Relaxed point defects in CaPt8 (I4/mmm)

Each is one defect in a periodic cell, named by the atoms that it adds and removes. Nearby atoms may have rearranged, and its site needn't be the most stable one. Unless it was free, the lattice is the bulk crystal's, which may come from another functional.

One Pt vacancy (Ca6Pt47), relaxed in r2SCAN:
53
Lattice="8.4753 0 -3.9888 8.4753 -8.4753 -7.9776 0 0 -11.9664" pbc="T T T"
Pt 11.364 -8.457 -19.93
Pt 14.237 -5.773 -19.937
Pt 10.052 -6.902 -18.105
Ca 12.581 -4.377 -18.136
Pt 12.816 -7.147 -17.97
Pt 7.083 -7.015 -17.997
Pt 9.813 -4.161 -17.998
Ca 8.538 -8.411 -16.04
Pt 11.294 -5.684 -15.981
Pt 14.118 -5.676 -15.991
Pt 8.546 -5.607 -15.988
Pt 11.29 -2.875 -15.988
Pt 8.459 -2.802 -15.924
Pt 12.723 -7.102 -13.973
Pt 9.92 -7.03 -13.961
Pt 7.022 -4.259 -13.979
Ca 12.683 -4.268 -13.961
Pt 4.231 -1.463 -13.977
Pt 7.046 -1.418 -13.981
Pt 7.115 -7.072 -13.934
Pt 9.849 -4.227 -13.949
Pt 5.623 -2.859 -12.01
Pt 8.43 -2.781 -12.014
Pt 5.689 -0.069 -11.979
Ca 8.54 -8.412 -11.881
Pt 11.343 -8.404 -11.933
Pt 11.266 -5.657 -11.94
Pt 14.075 -5.66 -11.934
Pt 8.469 -5.595 -11.931
Pt 11.275 -2.833 -11.931
Pt 7.045 -6.98 -9.952
Pt 7.022 -4.209 -9.97
Pt 9.804 -4.135 -9.951
Pt 4.267 -1.453 -9.974
Pt 1.495 -1.43 -9.993
Pt 7.058 -1.417 -9.972
Pt 12.789 -7.138 -9.923
Pt 10.048 -6.899 -9.816
Ca 12.573 -4.37 -9.785
Ca 8.513 -8.438 -7.978
Pt 8.494 -5.586 -7.991
Pt 8.406 -2.786 -7.965
Pt 11.178 -2.714 -7.984
Pt 2.88 -0.006 -8.013
Pt 5.616 -2.852 -7.934
Pt 5.694 -0.045 -7.93
Pt 7.012 -4.245 -5.967
Pt 4.216 -1.453 -5.965
Pt 1.403 -1.36 -6.01
Pt 7.057 -1.429 -5.963
Pt 5.649 -2.827 -3.989
Pt 5.674 -0.016 -4.02
Pt 1.461 -1.392 -1.947
